Relaxed point defects in Ta2IrAl3 (P63/mmc)

Each is one defect in a periodic cell, named by the atoms that it adds and removes. Nearby atoms may have rearranged, and its site needn't be the most stable one. Unless it was free, the lattice is the bulk crystal's, which may come from another functional.

One Ta vacancy (Al24Ir8Ta15), relaxed in r2SCAN:
47
Lattice="-5.1286 0 8.0338 -5.1286 0 -8.0338 5.1286 -8.883 0" pbc="T T T"
Al -3.876 -3.698 -6.127
Al -5.14 -1.498 -6.09
Al -1.324 -8.17 -6.004
Al -2.594 -5.962 -6.019
Ta -2.553 -1.468 -4.575
Ta 0.034 -5.914 -4.449
Ir 0.002 -8.881 -4.024
Ir -2.729 -4.504 -4.002
Ta -2.51 -7.401 -3.477
Ta -5.107 -2.942 -3.469
Al 0.012 -7.367 -1.999
Al -1.336 -5.212 -2.011
Al -2.624 -3.001 -1.995
Al -6.428 -0.758 -2.012
Al -3.814 -0.761 -2.022
Al -1.289 -0.761 -1.99
Al 1.268 -5.181 -1.948
Ta -2.571 -7.394 -0.555
Ta 2.601 -7.4 -0.577
Ta -5.134 -2.982 -0.57
Ta -0.02 -2.961 -0.565
Ir -5.117 -8.675 -0.024
Ir -2.803 -4.596 -0.039
Ir -7.48 -4.519 -0.003
Ir -5.111 -0.006 -0.014
Al -5.11 -5.906 0.55
Ta -0.003 -5.93 0.565
Ta -7.699 -1.496 0.588
Ta -2.562 -1.482 0.564
Al -1.304 -3.699 1.905
Al -3.792 -8.168 2.047
Al -1.294 -8.142 1.987
Al 1.306 -8.15 2.001
Al -2.516 -5.962 2.032
Al -3.878 -3.661 2.014
Al -5.147 -1.52 1.981
Al -6.442 -3.673 2.145
Ta 0.018 -5.903 3.422
Ta -2.568 -1.497 3.435
Ir -2.607 -4.441 3.986
Ir -5.136 -0.035 3.995
Ta -2.547 -7.383 4.6
Ta -5.139 -2.989 4.599
Al 0.148 -7.294 5.898
Al -1.127 -5.122 5.901
Al -2.565 -2.943 6.026
Al -3.828 -0.756 6.029

One Ir vacancy (Al24Ir7Ta16), relaxed in r2SCAN:
47
Lattice="-5.1286 0 8.0338 -5.1286 0 -8.0338 5.1286 -8.883 0" pbc="T T T"
Al -1.301 -8.137 -6.169
Al -5.129 -1.497 -6.172
Al -2.562 -5.951 -6.024
Al -3.867 -3.681 -6.026
Ta 0 -5.95 -4.604
Ta -2.592 -1.467 -4.589
Ir 0 -8.879 -4.1
Ir -2.562 -4.441 -4.017
Ta -5.129 -2.964 -3.472
Ta -2.592 -7.416 -3.445
Al 0 -7.389 -2.042
Al -3.867 -5.202 -2.008
Al -1.261 -5.198 -2.016
Al 1.261 -5.198 -2.016
Al -2.562 -2.932 -2.01
Al -6.428 -0.74 -2.036
Al -3.829 -0.74 -2.036
Al -1.301 -0.746 -1.865
Ta -2.525 -7.388 -0.567
Ta 2.525 -7.388 -0.567
Ta -5.129 -2.955 -0.575
Ta 0 -3 -0.568
Ir -2.564 -4.441 0
Ir 2.564 -4.441 0
Ir -5.129 0 0
Ta -5.129 -5.883 0.568
Ta 0 -5.928 0.575
Ta -7.654 -1.495 0.567
Ta -2.603 -1.495 0.567
Al -3.827 -8.137 1.865
Al -1.299 -8.143 2.036
Al 1.299 -8.143 2.036
Al -2.567 -5.951 2.01
Al -6.389 -3.684 2.016
Al -3.868 -3.684 2.016
Al -1.262 -3.681 2.008
Al -5.129 -1.494 2.042
Ta -2.537 -1.467 3.445
Ta 0 -5.919 3.472
Ir -2.567 -4.441 4.017
Ir -5.129 -0.004 4.1
Ta -2.537 -7.416 4.589
Ta -5.129 -2.933 4.604
Al -1.262 -5.202 6.026
Al -2.567 -2.932 6.024
Al 0 -7.385 6.172
Al -3.827 -0.746 6.169

One Al vacancy (Al23Ir8Ta16), relaxed in r2SCAN:
47
Lattice="-5.1286 0 8.0338 -5.1286 0 -8.0338 5.1286 -8.883 0" pbc="T T T"
Al -1.297 -8.128 -6.025
Al -2.564 -5.934 -6.025
Al -3.877 -3.677 -6.025
Al -5.134 -1.499 -6.025
Ta -0.017 -5.903 -4.571
Ta -2.564 -1.461 -4.591
Ir 0.039 -8.87 -4.022
Ir -2.564 -4.402 -4.009
Ta -2.564 -7.42 -3.451
Ta -5.119 -2.951 -3.445
Al 0 -7.385 -2.008
Al -3.874 -5.194 -2.039
Al -1.254 -5.194 -2.039
Al 1.254 -5.194 -1.978
Al -6.431 -0.763 -2.036
Al -3.826 -0.763 -1.981
Al -1.302 -0.763 -1.981
Al -2.564 -2.967 -1.905
Ta -2.564 -7.377 -0.586
Ta 2.564 -7.42 -0.565
Ta -5.138 -2.951 -0.572
Ta 0.01 -2.951 -0.572
Ir -5.09 -8.87 0.006
Ir -0.039 -8.87 0.006
Ir -2.564 -4.648 0.027
Ir -7.693 -4.402 -0.008
Ta -5.146 -5.903 0.554
Ta 0.017 -5.903 0.554
Ta -7.693 -1.461 0.574
Ta -2.564 -1.498 0.577
Al 1.297 -8.128 2.008
Al -3.812 -7.98 2.008
Al -1.316 -7.98 2.008
Al -3.841 -3.774 2.008
Al -1.288 -3.774 2.008
Al -6.38 -3.677 2.008
Al -5.123 -1.499 2.008
Ta -2.564 -1.498 3.44
Ta 0.017 -5.903 3.463
Ir -0.039 -8.87 4.011
Ir -2.564 -4.648 3.99
Ta -2.564 -7.377 4.603
Ta -5.138 -2.951 4.589
Al -2.564 -2.967 5.922
Al 0 -7.385 6.025
Al -3.826 -0.763 5.998
Al -1.254 -5.194 6.056
